Relaxed point defects in Ba2InTaO6 (Fm-3m)

Each is one defect in a periodic cell, named by the atoms that it adds and removes. Nearby atoms may have rearranged, and its site needn't be the most stable one. Unless it was free, the lattice is the bulk crystal's, which may come from another functional.

One interstitial H atom (Ba8HIn4O24Ta4, net moment 1 μB), relaxed in r2SCAN with the lattice free:
41
Lattice="0 0 -8.3225 8.3743 0.0178 0 -0.0176 -8.3113 0" pbc="T T T"
In -0.003 -8.299 -8.314
O 2.178 -8.256 -8.314
Ta 4.177 -8.283 -8.314
O 4.243 -6.3 -8.314
O 8.339 -6.123 -8.314
Ta 0.036 -4.166 -8.314
O 2.015 -4.192 -8.314
In 4.188 -4.149 -8.314
O 6.387 -4.111 -8.314
O 0.049 -2.157 -8.314
O 4.154 -1.977 -8.314
O 6.197 -0.029 -8.314
Ba 6.309 -2.129 -6.352
O 4.175 -8.283 -6.324
O 0.016 -4.137 -6.336
Ba 2.088 -6.199 -6.212
Ba 6.298 -6.208 -6.238
O 4.204 -4.123 -6.15
Ba 2.104 -2.059 -6.24
O 8.332 -8.26 -6.142
Ta 0.046 -8.291 -4.153
In 4.077 -8.258 -4.153
O 0.243 -6.225 -4.153
O 4.112 -6.112 -4.153
O 6.199 -4.285 -4.153
In 0.012 -4.118 -4.153
Ta 4.223 -4.107 -4.153
O 2.23 -3.954 -4.153
O 4.416 -2.118 -4.153
O 8.097 -1.989 -4.153
H 6.177 -0.985 -4.153
O 2.048 -0.156 -4.153
O 6.282 -0.016 -4.153
O 8.332 -8.26 -2.164
O 4.204 -4.123 -2.156
Ba 2.088 -6.199 -2.094
Ba 6.298 -6.208 -2.068
Ba 2.104 -2.059 -2.066
O 4.175 -8.283 -1.982
O 0.016 -4.137 -1.97
Ba 6.309 -2.129 -1.954
